Relaxed crystal structures

NaTbP2S6 (P-1), relaxed in r2SCAN+rVV10:
{"group": "P-1", "cell": {"a": 6.85, "b": 7.091, "c": 9.106, "alpha": 87.51, "beta": 87.65, "gamma": 87.92}, "sites": [["Na", "2i", 0.0335, 0.1, 0.2287], ["Tb", "2i", 0.4783, 0.619, 0.2479], ["P", "2i", 0.1476, 0.5393, 0.5304], ["P", "2i", 0.4332, 0.8911, 0.9355], ["S", "2i", 0.1418, 0.533, 0.7524], ["S", "2i", 0.1957, 0.7928, 0.4322], ["S", "2i", 0.202, 0.7989, 0.0603], ["S", "2i", 0.3336, 0.3338, 0.4517], ["S", "2i", 0.3537, 0.3178, 0.0622], ["S", "2i", 0.3715, 0.0155, 0.7399]]}

KSmP2S6 (P21), relaxed in r2SCAN+rVV10:
{"group": "P2_1", "cell": {"a": 6.5, "b": 7.38, "c": 9.807, "beta": 91.96}, "sites": [["K", "2a", 0.1882, 0, 0.4978], ["Sm", "2a", 0.2881, 0.2262, 0.9971], ["P", "2a", 0.1778, 0.7175, 0.8261], ["P", "2a", 0.3056, 0.4936, 0.7024], ["S", "2a", 0.0902, 0.3047, 0.2564], ["S", "2a", 0.0999, 0.2939, 0.728], ["S", "2a", 0.1367, 0.6027, 0.0135], ["S", "2a", 0.3384, 0.5824, 0.5152], ["S", "2a", 0.4054, 0.9099, 0.829], ["S", "2a", 0.4381, 0.923, 0.1795]]}

BiCuP2S6 (P-1), relaxed in r2SCAN+rVV10:
{"group": "P-1", "cell": {"a": 6.179, "b": 7.127, "c": 9.918, "alpha": 93.61, "beta": 91.67, "gamma": 96.7}, "sites": [["Cu", "2i", 0.0843, -0.0371, 0.3126], ["Bi", "2i", 0.4682, 0.6163, 0.2301], ["P", "2i", 0.0575, 0.3957, 0.9258], ["P", "2i", 0.4309, 0.8899, 0.567], ["S", "2i", 0.1238, 0.5389, 0.7617], ["S", "2i", 0.1846, 0.8269, 0.1013], ["S", "2i", 0.1971, 0.7268, 0.4507], ["S", "2i", 0.3188, 0.2991, 0.0153], ["S", "2i", 0.3089, 0.2358, 0.3757], ["S", "2i", 0.2828, 0.0301, 0.7217]]}

AgAlP2S6 (Fdd2), relaxed in r2SCAN+rVV10:
{"group": "Fdd2", "cell": {"a": 7.727, "b": 10.758, "c": 20.735}, "sites": [["Ag", "8a", 0, 0, 0], ["Al", "8a", 0, 0, 0.3292], ["P", "16b", 0.1154, 0.4403, 0.6708], ["S", "16b", 0.0093, 0.2752, 0.8415], ["S", "16b", 0.0133, 0.2422, 0.5041], ["S", "16b", 0.0257, 0.2644, 0.6633]]}
